Relaxed crystal structures

LiCaVF6 (P-31c), relaxed in HSE06:
{"group": "P-31c", "cell": {"a": 5.153, "c": 9.849}, "sites": [["Li", "2c", "1/3", "2/3", 0.25], ["Ca", "2b", 0, 0, 0], ["V", "2d", "2/3", "1/3", 0.25], ["F", "12i", 0.0149, 0.3612, 0.6402]]}

LiCdFeF6 (P-31c), relaxed in HSE06:
{"group": "P-31c", "cell": {"a": 5.141, "c": 9.647}, "sites": [["Li", "2c", "1/3", "2/3", 0.25], ["Cd", "2b", 0, 0, 0], ["Fe", "2d", "2/3", "1/3", 0.25], ["F", "12i", 0.0134, 0.3604, 0.6388]]}

LiCdVF6 (P-31c), relaxed in HSE06:
{"group": "P-31c", "cell": {"a": 5.152, "c": 9.637}, "sites": [["Li", "2c", "1/3", "2/3", 0.25], ["Cd", "2b", 0, 0, 0], ["V", "2d", "2/3", "1/3", 0.25], ["F", "12i", 0.014, 0.3598, 0.6387]]}

LiCaCrF6 (P-31c), relaxed in HSE06:
{"group": "P-31c", "cell": {"a": 5.115, "c": 9.823}, "sites": [["Li", "2c", "1/3", "2/3", 0.25], ["Ca", "2b", 0, 0, 0], ["Cr", "2d", "2/3", "1/3", 0.25], ["F", "12i", 0.0181, 0.3648, 0.641]]}

AgMgFeF6 (P-31c), relaxed in HSE06:
{"group": "P-31c", "cell": {"a": 5.277, "c": 10.558}, "sites": [["Mg", "2c", "1/3", "2/3", 0.25], ["Ag", "2b", 0, 0, 0], ["Fe", "2d", "2/3", "1/3", 0.25], ["F", "12i", 0.0076, 0.3785, 0.6499]]}

LiCdFeF6 (P-31c), relaxed in r2SCANh:
{"group": "P-31c", "cell": {"a": 5.097, "c": 9.568}, "sites": [["Li", "2c", "1/3", "2/3", 0.25], ["Cd", "2b", 0, 0, 0], ["Fe", "2d", "2/3", "1/3", 0.25], ["F", "12i", 0.0107, 0.3598, 0.6381]]}

LiCaFeF6 (P-31c), relaxed in r2SCANh:
{"group": "P-31c", "cell": {"a": 5.097, "c": 9.805}, "sites": [["Li", "2c", "1/3", "2/3", 0.25], ["Ca", "2b", 0, 0, 0], ["Fe", "2d", "2/3", "1/3", 0.25], ["F", "12i", 0.0113, 0.3617, 0.6398]]}
